Relaxed structures from a DFT study of hexafluoroacetylacetone (enol) adsorbed on amorphous SiO2 with 4.1 F per nm²

They can include metastable forms and reference structures, such as a clean host or a free molecule. Learned potentials proposed many of the starting structures, and made any amorphous part.

A slab (C5F12H8O56Si29), relaxed in r2SCAN+rVV10 with the first 34 atoms held:
110
Lattice="12.0481 0 0 -0.1842 12.0409 0 0 0 31" pbc="T T F"
H 6.495 8.504 5
H 1.397 2.37 5.221
H 5.891 4.253 5.189
H 11.44 11.547 5.236
O 0.269 11.591 5.618
O 0.771 2.226 5.933
O 8.161 3.645 6.092
H 10.633 4.226 6.212
Si 6.606 3.958 6.436
Si 6.571 8.685 6.449
Si 0.771 0.764 6.654
O 7.192 10.182 6.744
H 2.94 4.14 6.884
Si 9.444 3.98 7.027
O 5.941 2.668 7.147
O 7.549 7.546 7.092
O 5.076 8.57 7.086
O 2.237 0.405 7.21
O 6.488 5.182 7.481
O 9.145 0.083 7.704
O 11.695 0.874 7.784
O 9.067 5.368 7.81
O 3.884 10.753 7.875
O 9.703 2.679 7.951
Si 7.654 6.183 7.968
Si 7.948 10.878 8
Si 3.326 0.06 8.346
Si 10.2 1.178 8.301
Si 4.285 9.267 8.312
O 8.806 9.659 8.647
O 2.967 8.441 8.835
O 6.863 11.426 9.101
O 5.329 9.28 9.562
O 2.308 11.819 9.685
Si 3.011 4.305 8.326
O 3.03 5.9 8.456
O 4.473 1.16 8.657
Si 5.356 2.514 8.659
O 4.37 3.738 8.993
O 1.783 3.629 9.14
O 7.316 6.452 9.523
Si 2.859 7.022 9.573
O 6.536 2.627 9.777
O 10.352 1.108 9.904
Si 9.184 9.481 10.222
O 1.415 6.781 10.28
O 10.662 10.029 10.498
O 11.727 3.302 10.563
O 4.134 7.035 10.585
Si 1.298 3.323 10.657
O 9.01 7.965 10.738
Si 7.102 11.494 10.709
O 9.042 3.184 10.771
Si 10.458 2.373 10.92
Si 4.973 8.398 10.924
Si 7.606 2.444 10.974
Si 7.665 7.085 10.962
Si 2.003 0.292 11.132
O 7.956 0.871 11.05
O 8.15 10.352 11.099
O 1.949 1.922 11.161
O 0.325 11.805 11.366
O 6.413 7.964 11.517
O 1.726 4.57 11.644
Si 1.194 6.113 11.744
O 5.853 11.357 11.734
Si 11.407 10.605 11.809
O 3.986 9.271 11.858
O 7.995 5.939 12.046
O 11.727 6.097 12.348
O 0.206 9.335 12.346
O 2.76 11.632 12.251
O 10.731 1.832 12.408
O 7.065 2.807 12.463
O 1.939 7.184 12.729
H 4.465 3.776 12.918
Si 3.357 10.29 12.95
O 10.357 11.26 12.878
O 3.971 2.936 13.194
O 4.839 5.307 13.221
Si 1.137 8.479 13.361
Si 5.898 11.372 13.377
Si 10.256 0.713 13.462
Si 8.548 5.671 13.522
F 9.17 4.221 13.576
O 8.729 1.076 13.835
Si 7.355 1.922 13.807
O 6.187 0.824 13.947
Si 11.325 6.474 13.893
O 9.73 6.684 13.949
O 2.257 9.519 13.863
F 7.123 10.51 13.856
O 4.545 10.733 13.937
F 1.517 1.812 13.96
C 3.336 3.254 14.292
C 4.229 5.464 14.283
F 4.934 7.736 14.282
O 0.084 7.791 14.397
F 7.401 5.772 14.576
F 11.091 0.847 14.784
C 2.486 2.122 14.84
F 11.736 5.27 14.821
C 3.404 4.473 14.895
F 3.224 1.025 15.038
F 7.251 2.887 15.036
C 4.385 6.794 15.045
F 3.188 7.235 15.477
H 2.865 4.671 15.807
F 1.907 2.458 15.991
F 5.156 6.614 16.124

A slab (C5F12H8O56Si29), relaxed in r2SCAN+rVV10 with the first 34 atoms held:
110
Lattice="12.0481 0 0 -0.1842 12.0409 0 0 0 31" pbc="T T F"
H 6.495 8.504 5
H 1.397 2.37 5.221
H 5.891 4.253 5.189
H 11.44 11.547 5.236
O 0.269 11.591 5.618
O 0.771 2.226 5.933
O 8.161 3.645 6.092
H 10.633 4.226 6.212
Si 6.606 3.958 6.436
Si 6.571 8.685 6.449
Si 0.771 0.764 6.654
O 7.192 10.182 6.744
H 2.94 4.14 6.884
Si 9.444 3.98 7.027
O 5.941 2.668 7.147
O 7.549 7.546 7.092
O 5.076 8.57 7.086
O 2.237 0.405 7.21
O 6.488 5.182 7.481
O 9.145 0.083 7.704
O 11.695 0.874 7.784
O 9.067 5.368 7.81
O 3.884 10.753 7.875
O 9.703 2.679 7.951
Si 7.654 6.183 7.968
Si 7.948 10.878 8
Si 3.326 0.06 8.346
Si 10.2 1.178 8.301
Si 4.285 9.267 8.312
O 8.806 9.659 8.647
O 2.967 8.441 8.835
O 6.863 11.426 9.101
O 5.329 9.28 9.562
O 2.308 11.819 9.685
Si 3.01 4.305 8.326
O 3.034 5.901 8.454
O 4.474 1.16 8.656
Si 5.355 2.514 8.659
O 4.369 3.738 8.993
O 1.781 3.634 9.139
O 7.315 6.453 9.524
Si 2.858 7.022 9.571
O 6.538 2.63 9.773
O 10.351 1.108 9.904
Si 9.184 9.483 10.223
O 1.413 6.779 10.274
O 10.661 10.031 10.5
O 11.728 3.3 10.567
O 4.132 7.033 10.586
Si 1.299 3.323 10.657
O 9.009 7.967 10.739
Si 7.1 11.495 10.709
O 9.042 3.184 10.772
Si 10.458 2.372 10.923
Si 4.97 8.399 10.922
Si 7.605 2.446 10.973
Si 7.665 7.087 10.961
Si 2.005 0.293 11.133
O 7.953 0.873 11.051
O 8.148 10.353 11.099
O 1.952 1.923 11.156
O 0.324 11.809 11.366
O 6.408 7.959 11.519
O 1.726 4.572 11.643
Si 1.19 6.113 11.739
O 5.85 11.355 11.732
Si 11.406 10.611 11.811
O 3.982 9.27 11.853
O 7.993 5.94 12.046
O 11.723 6.098 12.343
O 0.205 9.341 12.349
O 2.757 11.626 12.25
O 10.726 1.832 12.412
O 7.061 2.814 12.459
O 1.936 7.186 12.722
Si 3.355 10.287 12.95
O 10.353 11.263 12.878
H 4.691 4.212 12.981
O 3.967 2.836 13.232
O 4.868 5.174 13.267
Si 1.135 8.479 13.359
Si 5.895 11.372 13.375
Si 10.243 0.715 13.465
Si 8.55 5.671 13.521
F 9.17 4.22 13.575
O 8.716 1.079 13.827
Si 7.341 1.925 13.802
O 6.177 0.824 13.946
F 1.446 1.71 13.923
Si 11.326 6.472 13.889
O 9.732 6.683 13.949
O 2.259 9.512 13.867
F 7.125 10.515 13.854
O 4.548 10.721 13.936
C 3.302 3.124 14.239
F 4.791 7.614 14.165
C 4.14 5.348 14.332
O 0.084 7.789 14.396
F 7.401 5.775 14.573
F 11.061 0.844 14.797
C 2.402 2.017 14.817
F 11.74 5.267 14.814
C 3.318 4.396 14.87
F 7.238 2.892 15.03
C 4.308 6.701 15.009
F 3.112 0.912 15.059
F 3.132 7.137 15.488
H 2.727 4.604 15.747
F 1.802 2.389 15.951
F 5.148 6.599 16.044

A slab (C5F12H8O56Si29), relaxed in r2SCAN+rVV10 with the first 34 atoms held:
110
Lattice="12.0481 0 0 -0.1842 12.0409 0 0 0 31" pbc="T T F"
H 6.495 8.504 5
H 1.397 2.37 5.221
H 5.891 4.253 5.189
H 11.44 11.547 5.236
O 0.269 11.591 5.618
O 0.771 2.226 5.933
O 8.161 3.645 6.092
H 10.633 4.226 6.212
Si 6.606 3.958 6.436
Si 6.571 8.685 6.449
Si 0.771 0.764 6.654
O 7.192 10.182 6.744
H 2.94 4.14 6.884
Si 9.444 3.98 7.027
O 5.941 2.668 7.147
O 7.549 7.546 7.092
O 5.076 8.57 7.086
O 2.237 0.405 7.21
O 6.488 5.182 7.481
O 9.145 0.083 7.704
O 11.695 0.874 7.784
O 9.067 5.368 7.81
O 3.884 10.753 7.875
O 9.703 2.679 7.951
Si 7.654 6.183 7.968
Si 7.948 10.878 8
Si 3.326 0.06 8.346
Si 10.2 1.178 8.301
Si 4.285 9.267 8.312
O 8.806 9.659 8.647
O 2.967 8.441 8.835
O 6.863 11.426 9.101
O 5.329 9.28 9.562
O 2.308 11.819 9.685
Si 3.011 4.298 8.33
O 3.012 5.892 8.485
O 4.471 1.162 8.657
Si 5.357 2.514 8.662
O 4.378 3.744 8.988
O 1.793 3.593 9.134
O 7.308 6.452 9.52
Si 2.847 7.03 9.587
O 6.529 2.615 9.791
O 10.336 1.095 9.902
Si 9.183 9.474 10.22
O 1.397 6.813 10.289
O 11.712 3.289 10.523
O 10.663 10.012 10.495
Si 1.281 3.315 10.648
O 4.121 7.048 10.608
O 9.007 7.958 10.737
Si 7.101 11.488 10.711
O 9.031 3.179 10.766
Si 10.447 2.369 10.906
Si 4.964 8.417 10.928
Si 7.6 2.435 10.989
Si 7.657 7.088 10.955
Si 1.992 0.292 11.131
O 7.954 0.862 11.064
O 8.151 10.345 11.098
O 1.929 1.923 11.194
O 0.309 11.807 11.333
O 6.406 7.968 11.508
O 1.672 4.579 11.617
Si 1.155 6.119 11.739
O 5.854 11.341 11.737
O 3.966 9.3 11.835
Si 11.411 10.602 11.797
O 7.963 5.935 12.042
O 11.684 6.12 12.338
O 0.23 9.346 12.331
O 2.722 11.629 12.271
O 10.735 1.836 12.392
O 7.092 2.788 12.491
O 1.912 7.163 12.746
O 4.344 5.056 12.889
O 10.369 11.256 12.872
H 4.586 6.036 12.958
Si 3.344 10.289 12.957
F 4.032 2.51 13.191
Si 1.128 8.475 13.361
Si 5.907 11.341 13.382
Si 10.295 0.715 13.456
Si 8.531 5.669 13.513
F 9.177 4.231 13.567
Si 7.392 1.895 13.828
F 7.113 10.449 13.848
O 8.779 1.067 13.87
Si 11.289 6.495 13.885
O 9.691 6.703 13.945
O 4.849 7.317 13.881
O 2.264 9.492 13.876
O 4.531 10.744 13.938
O 6.238 0.784 13.963
C 4.089 4.678 14.112
F 2.257 3.21 14.219
C 3.6 3.242 14.22
O 0.05 7.812 14.388
F 7.363 5.737 14.553
F 11.194 0.861 14.735
F 11.695 5.293 14.814
C 4.621 6.827 14.995
F 7.279 2.861 15.056
C 4.203 5.484 15.208
F 4.02 2.675 15.355
F 5.713 8.666 16.014
H 4.013 5.1 16.198
C 4.77 7.752 16.217
F 3.604 8.384 16.439
F 5.079 7.06 17.323

A slab (C5F12H8O56Si29), relaxed in r2SCAN+rVV10 with the first 34 atoms held:
110
Lattice="12.0481 0 0 -0.1842 12.0409 0 0 0 31" pbc="T T F"
H 6.495 8.504 5
H 1.397 2.37 5.221
H 5.891 4.253 5.189
H 11.44 11.547 5.236
O 0.269 11.591 5.618
O 0.771 2.226 5.933
O 8.161 3.645 6.092
H 10.633 4.226 6.212
Si 6.606 3.958 6.436
Si 6.571 8.685 6.449
Si 0.771 0.764 6.654
O 7.192 10.182 6.744
H 2.94 4.14 6.884
Si 9.444 3.98 7.027
O 5.941 2.668 7.147
O 7.549 7.546 7.092
O 5.076 8.57 7.086
O 2.237 0.405 7.21
O 6.488 5.182 7.481
O 9.145 0.083 7.704
O 11.695 0.874 7.784
O 9.067 5.368 7.81
O 3.884 10.753 7.875
O 9.703 2.679 7.951
Si 7.654 6.183 7.968
Si 7.948 10.878 8
Si 3.326 0.06 8.346
Si 10.2 1.178 8.301
Si 4.285 9.267 8.312
O 8.806 9.659 8.647
O 2.967 8.441 8.835
O 6.863 11.426 9.101
O 5.329 9.28 9.562
O 2.308 11.819 9.685
Si 3.015 4.297 8.329
O 3.018 5.893 8.462
O 4.471 1.163 8.658
Si 5.361 2.514 8.661
O 4.383 3.746 8.988
O 1.803 3.596 9.146
O 7.308 6.456 9.52
Si 2.848 7.022 9.573
O 6.539 2.62 9.782
O 10.348 1.103 9.902
Si 9.181 9.484 10.223
O 1.401 6.786 10.272
O 10.658 10.027 10.502
O 11.736 3.286 10.552
O 4.126 7.034 10.585
Si 1.306 3.317 10.666
O 9.006 7.965 10.738
Si 7.099 11.498 10.71
O 9.045 3.187 10.758
Si 10.459 2.372 10.913
Si 4.968 8.397 10.921
Si 7.612 2.443 10.98
Si 7.662 7.087 10.954
Si 1.998 0.292 11.132
O 7.962 0.87 11.055
O 8.14 10.347 11.098
O 1.961 1.924 11.208
O 0.311 11.821 11.345
O 6.402 7.947 11.525
O 1.716 4.579 11.632
Si 1.18 6.116 11.739
O 5.845 11.368 11.729
Si 11.403 10.62 11.807
O 3.994 9.263 11.87
O 7.989 5.929 12.031
O 0.221 9.367 12.348
O 2.737 11.616 12.256
O 10.722 1.841 12.403
O 11.714 6.096 12.351
O 7.094 2.814 12.473
O 1.919 7.197 12.711
O 10.353 11.27 12.874
Si 3.356 10.286 12.954
Si 1.133 8.486 13.355
Si 5.909 11.383 13.377
Si 10.262 0.723 13.466
Si 8.565 5.671 13.495
F 9.182 4.227 13.581
Si 7.367 1.927 13.822
F 7.139 10.518 13.82
O 6.186 0.84 13.934
O 8.741 1.077 13.855
Si 11.318 6.487 13.894
O 9.717 6.705 13.934
O 2.275 9.496 13.876
O 4.547 10.746 13.927
F 4.485 6.56 14.141
O 0.072 7.808 14.389
F 7.389 5.785 14.54
F 11.146 0.869 14.754
F 11.699 5.291 14.837
F 7.28 2.899 15.044
H 6.535 7.226 15.351
C 4.237 6.717 15.463
F 2.915 6.706 15.636
O 6.202 8.053 15.736
C 4.894 7.995 15.943
F 4.755 5.647 16.085
F 2.684 11.455 16.314
C 4.169 8.993 16.482
H 3.107 8.839 16.599
O 5.867 10.658 16.704
C 4.716 10.301 16.8
C 3.639 11.32 17.26
F 4.344 0.474 17.498
F 3.03 10.886 18.38
